Relaxed crystal structures

LuNiOsSi2 (I-4m2), relaxed in r2SCAN:
{"group": "I-4m2", "cell": {"a": 3.923, "c": 9.895}, "sites": [["Lu", "2a", 0, 0, 0], ["Ni", "2c", 0, 0.5, 0.25], ["Os", "2d", 0, 0.5, 0.75], ["Si", "4e", 0, 0, 0.3786]]}

NiCuAl2Si2 (P-4m2), relaxed in r2SCAN:
{"group": "P-4m2", "cell": {"a": 3.903, "c": 5.554}, "sites": [["Ni", "1a", 0, 0, 0], ["Cu", "1c", 0.5, 0.5, 0.5], ["Al", "2g", 0, 0.5, 0.2428], ["Si", "2g", 0, 0.5, 0.758]]}

NiCuAl2Si2 (R3m), relaxed in r2SCAN:
{"group": "R3m", "cell": {"a": 3.91, "c": 19.183}, "sites": [["Ni", "3a", 0, 0, 0], ["Cu", "3a", 0, 0, 0.5006], ["Al", "3a", 0, 0, 0.1223], ["Al", "3a", 0, 0, 0.6284], ["Si", "3a", 0, 0, 0.3726], ["Si", "3a", 0, 0, 0.8783]]}

NiCuAl2Si2 (I-42d), relaxed in r2SCAN:
{"group": "I-42d", "cell": {"a": 5.534, "c": 11.052}, "sites": [["Ni", "4a", 0, 0, 0], ["Cu", "4b", 0, 0, 0.5], ["Al", "8d", 0.2433, 0.25, 0.125], ["Si", "8d", 0.7574, 0.25, 0.125]]}

NiCuAl2Si2 (R-3m), relaxed in r2SCAN:
{"group": "R-3m", "cell": {"a": 3.881, "c": 19.481}, "sites": [["Ni", "3a", 0, 0, 0], ["Cu", "3b", 0, 0, 0.5], ["Al", "6c", 0, 0, 0.1215], ["Si", "6c", 0, 0, 0.3748]]}
